Relaxed surfaces of SrGe3 (R-3m)

Miller indices refer to the conventional cell with roughly a = 4.1 Å, c = 41.0 Å. A slab's termination, or an adsorbate's site, needn't be the most stable one. Unless it was free, the lattice is the bulk crystal's, which may come from another functional.

A (0001) slab (6 Ge and 2 Sr atoms), relaxed in r2SCAN+rVV10:
8
Lattice="4.0678 0 0 -2.0339 3.5228 0 0 0 26.6568" pbc="T T F"
Ge 0 0 7.731
Ge 0 2.349 8.562
Sr 2.034 1.174 10.72
Ge 0 0 12.836
Ge 0 2.349 13.821
Sr 2.034 1.174 15.937
Ge 0 0 18.095
Ge 0 2.349 18.926

A (01-12) slab (18 Ge and 6 Sr atoms), relaxed in r2SCAN+rVV10:
24
Lattice="4.0678 0 0 0 13.9104 0 0 0 25.4025" pbc="T T F"
Sr 2.034 2.092 8.106
Ge 0 6.603 8.389
Ge 0 13.415 8.49
Ge 2.034 7.936 8.98
Ge 0 4.216 9.333
Sr 0 10.379 10.049
Ge 2.034 13.445 9.951
Ge 2.034 4.359 10.839
Ge 2.034 6.815 11.213
Sr 0 1.433 11.561
Ge 2.034 12.065 12.016
Ge 0 7.741 12.31
Ge 2.034 3.196 13.093
Ge 0 12.782 13.387
Sr 2.034 9.503 13.842
Ge 0 4.122 14.19
Ge 0 6.578 14.564
Sr 2.034 0.557 15.354
Ge 0 11.401 15.452
Ge 2.034 6.72 16.07
Ge 0 3 16.423
Ge 2.034 11.432 16.913
Ge 2.034 4.333 17.013
Sr 0 8.844 17.297

A (10-14) slab (24 Ge and 8 Sr atoms), relaxed in r2SCAN+rVV10:
32
Lattice="4.0678 0 0 0 14.4929 0 0 0 27.9355" pbc="T T F"
Ge 2.034 6.894 7.876
Ge 0 5.454 8.069
Sr 0 9.448 8.07
Ge 2.034 11.918 8.334
Ge 0 13.092 9.189
Sr 2.034 0.999 9.627
Ge 0 3.738 10.002
Ge 2.034 7.101 10.397
Ge 2.034 4.735 11.147
Ge 0 8.398 11.091
Sr 2.034 10.89 11.365
Ge 0 13.25 11.853
Ge 2.034 0.041 12.667
Sr 0 2.42 13.082
Ge 2.034 4.794 13.647
Ge 0 8.424 13.575
Ge 2.034 9.699 14.289
Ge 0 6.069 14.36
Sr 0 12.073 14.853
Ge 2.034 14.452 15.268
Ge 0 1.243 16.082
Sr 2.034 3.603 16.571
Ge 0 6.095 16.844
Ge 2.034 9.758 16.788
Ge 2.034 7.392 17.538
Ge 0 10.755 17.934
Sr 2.034 13.494 18.309
Ge 0 1.401 18.746
Ge 2.034 2.575 19.601
Sr 0 5.045 19.865
Ge 0 9.039 19.866
Ge 2.034 7.599 20.059

A (1 0 -1 22) slab (42 Ge and 14 Sr atoms), relaxed in r2SCAN+rVV10:
56
Lattice="4.0678 0 0 0 29.247 0 0 0 31.3986" pbc="T T F"
Ge 2.034 7.195 7.983
Ge 0 8.5 8.356
Ge 2.034 12 9.342
Sr 0 5.196 9.5
Ge 0 10.601 9.621
Ge 0 1.838 10.929
Ge 2.034 3.249 10.879
Ge 0 15.166 10.938
Sr 2.034 8.524 11.093
Ge 2.034 13.734 11.15
Sr 2.034 29.119 12.306
Ge 0 6.586 12.396
Sr 0 11.74 12.574
Ge 2.034 18.311 12.552
Ge 2.034 5.124 12.689
Ge 0 16.885 12.742
Ge 2.034 25.885 13.736
Sr 0 3.111 13.949
Ge 0 27.25 13.857
Ge 2.034 9.766 13.955
Sr 2.034 14.865 14.14
Ge 0 21.435 14.208
Ge 0 8.276 14.303
Ge 2.034 20.033 14.364
Ge 2.034 1.171 15.328
Ge 0 12.872 15.51
Sr 2.034 6.277 15.639
Ge 2.034 24.485 15.746
Ge 0 29.027 15.653
Sr 0 17.987 15.759
Ge 2.034 11.392 15.889
Ge 0 23.094 16.07
Ge 0 4.232 17.035
Ge 2.034 15.988 17.096
Ge 2.034 2.83 17.191
Sr 0 9.4 17.259
Ge 0 14.499 17.444
Sr 2.034 21.154 17.45
Ge 2.034 26.262 17.542
Ge 0 27.626 17.662
Ge 2.034 7.379 18.657
Ge 0 19.14 18.71
Ge 0 5.954 18.846
Sr 2.034 12.524 18.824
Ge 2.034 17.678 19.003
Sr 0 24.393 19.092
Ge 0 10.531 20.248
Sr 0 15.741 20.306
Ge 2.034 9.099 20.46
Ge 0 21.016 20.519
Ge 2.034 22.427 20.47
Ge 2.034 13.664 21.778
Sr 2.034 19.068 21.899
Ge 0 12.265 22.057
Ge 2.034 15.764 23.043
Ge 0 17.07 23.416

A (1 0 -1 19) slab (36 Ge and 12 Sr atoms), relaxed in r2SCAN+rVV10:
48
Lattice="4.0678 0 0 -2.0339 26.1873 0 0 0 29.9091" pbc="T T F"
Ge 2.034 8.222 7.839
Ge 0 9.506 8.289
Sr 0 6.138 9.236
Ge 2.034 12.947 9.476
Ge 0 11.527 9.681
Ge 0 2.707 10.464
Ge 2.034 4.114 10.518
Sr 2.034 9.369 11.014
Ge 0 15.994 11.293
Ge 2.034 14.556 11.404
Sr 2.034 0.662 11.721
Ge 0 7.352 12.204
Ge 2.034 5.877 12.423
Sr 0 12.483 12.698
Ge 0 23.542 12.943
Ge 2.034 19.032 13.126
Ge 0 17.623 13.187
Ge 2.034 24.896 13.161
Sr 0 3.793 13.568
Ge 2.034 10.43 13.94
Ge 0 8.926 14.203
Sr 2.034 15.503 14.471
Ge 2.034 1.774 14.826
Ge 0 21.994 14.839
Ge 0 0.367 15.07
Ge 2.034 20.587 15.083
Sr 2.034 6.858 15.438
Ge 0 13.435 15.706
Ge 2.034 11.93 15.969
Sr 0 18.568 16.341
Ge 0 4.738 16.722
Ge 0 23.652 16.748
Ge 2.034 3.328 16.783
Ge 2.034 25.006 16.966
Sr 0 9.878 17.211
Ge 2.034 16.483 17.486
Ge 0 15.008 17.705
Sr 2.034 21.699 18.188
Ge 2.034 7.804 18.505
Ge 0 6.367 18.616
Sr 2.034 12.991 18.896
Ge 2.034 18.247 19.391
Ge 0 19.654 19.445
Ge 0 10.833 20.229
Ge 2.034 9.414 20.433
Sr 0 16.222 20.674
Ge 0 12.855 21.621
Ge 2.034 14.139 22.07

A (1 0 -1 16) slab (30 Ge and 10 Sr atoms), relaxed in r2SCAN+rVV10:
40
Lattice="4.0678 0 0 0 23.2592 0 0 0 27.9541" pbc="T T F"
Ge 2.034 9.515 7.65
Ge 0 10.746 8.228
Sr 0 7.309 8.865
Ge 2.034 14.078 9.684
Ge 0 12.65 9.784
Ge 0 3.762 9.85
Ge 2.034 5.171 9.943
Sr 2.034 1.636 10.947
Sr 2.034 10.39 10.918
Ge 2.034 15.546 11.729
Ge 0 16.959 11.768
Ge 0 8.278 11.913
Ge 2.034 21.502 11.921
Ge 2.034 6.791 11.991
Ge 0 22.834 12.251
Sr 0 13.36 12.879
Sr 0 4.636 13.009
Ge 2.034 19.803 13.691
Ge 0 18.379 13.825
Ge 2.034 11.216 13.922
Ge 0 9.691 14.032
Ge 2.034 2.528 14.129
Ge 0 1.104 14.263
Sr 2.034 16.271 14.945
Sr 2.034 7.547 15.075
Ge 2.034 21.333 15.703
Ge 2.034 12.629 16.041
Ge 0 14.116 15.963
Ge 0 22.664 16.033
Ge 2.034 3.948 16.186
Ge 0 5.361 16.225
Sr 0 10.517 17.036
Sr 0 19.271 17.007
Ge 0 15.736 18.011
Ge 2.034 17.145 18.104
Ge 2.034 8.257 18.17
Ge 0 6.83 18.27
Sr 2.034 13.598 19.089
Ge 2.034 10.161 19.726
Ge 0 11.392 20.304

A (0 1 -1 17) slab (36 Ge and 12 Sr atoms), relaxed in r2SCAN+rVV10 with the first 20 atoms held:
48
Lattice="4.0678 0 0 2.0339 24.2176 0 0 0 27.3383" pbc="T T F"
Sr 4.068 12.13 11.546
Ge 2.034 2.237 11.661
Ge 4.068 6.53 11.689
Sr 4.068 20.855 11.804
Ge 4.068 15.245 11.932
Ge 4.068 24.01 12.249
Ge 2.034 6.071 13.095
Ge 2.034 14.836 13.412
Sr 2.034 9.226 13.54
Ge 2.034 3.626 13.683
Ge 2.034 23.551 13.655
Sr 2.034 17.951 13.798
Ge 2.034 12.341 13.927
Ge 2.034 21.106 14.243
Ge 4.068 3.167 15.089
Ge 4.068 11.932 15.406
Sr 4.068 6.322 15.534
Ge 4.068 20.647 15.649
Ge 4.068 0.722 15.678
Sr 4.068 15.047 15.793
Sr 2.034 3.482 8.047
Ge 2.034 6.522 8.279
Ge 4.068 12.539 8.287
Ge 4.068 21.632 8.515
Ge 2.034 11.272 8.809
Ge 2.034 20.437 9.193
Ge 4.068 5.448 9.536
Sr 2.034 14.935 9.458
Ge 2.034 8.845 9.603
Ge 2.034 18.04 9.837
Sr 2.034 23.783 9.77
Ge 4.068 2.78 10.225
Ge 4.068 8.93 11.078
Ge 4.068 17.738 11.391
Ge 4.068 9.439 15.947
Ge 4.068 18.247 16.26
Ge 2.034 0.179 17.113
Ge 2.034 9.137 17.501
Sr 2.034 3.394 17.568
Ge 2.034 18.332 17.736
Ge 4.068 21.729 17.802
Sr 2.034 12.242 17.88
Ge 2.034 6.74 18.146
Ge 2.034 15.905 18.53
Ge 4.068 5.545 18.823
Ge 4.068 14.638 19.051
Ge 2.034 20.656 19.06
Sr 2.034 23.696 19.292

A (0 1 -1 14) slab (60 Ge and 20 Sr atoms), relaxed in r2SCAN+rVV10:
80
Lattice="8.1356 0 0 0 21.4068 0 0 0 26.4242" pbc="T T F"
Ge 4.823 5.974 7.54
Ge 7.376 5.991 7.55
Sr 4.14 9.324 8.005
Sr 8.115 9.325 8.014
Ge 0.036 12.507 8.147
Ge 4.077 12.511 8.139
Ge 8.011 3.895 8.645
Ge 4.203 3.878 8.652
Ge 6.667 20.413 8.656
Ge 6.119 11.787 9.408
Sr 2.029 14.94 9.44
Sr 6.128 15.006 9.378
Ge 2.065 11.761 9.47
Ge 0.936 20.218 9.477
Ge 6.149 18.134 9.618
Ge 1.974 18.063 9.721
Ge 6.111 2.937 9.816
Ge 2.046 3.147 9.795
Sr 2.048 6.231 9.753
Ge 2.068 9.378 10.251
Sr 6.079 6.36 10.4
Ge 6.122 9.47 10.364
Ge 6.16 0.528 10.624
Ge 2.076 0.693 10.58
Ge 4.104 17.88 11.071
Ge 8.056 17.718 11.171
Ge 0.063 9.053 11.755
Ge 4.059 9.101 11.787
Sr 8.132 12.253 11.82
Ge 4.091 15.478 11.849
Sr 4.125 12.338 11.852
Ge 8.125 15.361 11.893
Ge 4.109 0.327 12.062
Ge 0.037 0.287 12.157
Sr 0.042 3.425 12.198
Sr 4.065 3.52 12.265
Ge 0.137 6.59 12.351
Ge 3.976 6.664 12.507
Ge 4.09 19.376 13.032
Ge 8.129 19.322 13.069
Ge 2.042 15.11 13.304
Ge 6.108 15.052 13.336
Ge 6.232 6.37 13.86
Ge 1.935 6.441 14.017
Sr 6.153 9.513 14.109
Sr 2.047 9.602 14.172
Ge 2.038 12.737 14.201
Ge 6.166 12.705 14.317
Sr 6.1 0.705 14.525
Sr 2.084 0.762 14.533
Ge 6.089 18.965 14.539
Ge 2.061 19.071 14.468
Ge 6.16 3.934 14.583
Ge 2.017 3.977 14.618
Ge 1.991 16.723 15.203
Ge 6.13 16.551 15.294
Ge 4.095 12.385 15.696
Ge 0.059 12.443 15.824
Ge 4.095 3.573 16.008
Sr 4.126 6.673 15.97
Ge 0.013 3.648 16.12
Sr 0.018 6.804 16.606
Ge 0.019 9.933 16.567
Ge 4.086 10.04 16.588
Ge 0.06 16.296 16.718
Ge 4.03 16.378 16.677
Ge 0.023 1.26 16.899
Ge 2.991 14.226 16.898
Sr 0.026 19.455 16.926
Ge 4.086 1.259 16.957
Sr 4.056 19.483 16.998
Ge 2.151 9.141 17.744
Ge 6.034 9.165 17.74
Ge 0.593 14.045 17.723
Ge 2.04 0.538 18.244
Ge 6.133 0.51 18.204
Sr 2.1 3.715 18.353
Sr 6.077 3.701 18.364
Ge 2.821 7.049 18.821
Ge 5.385 7.064 18.822
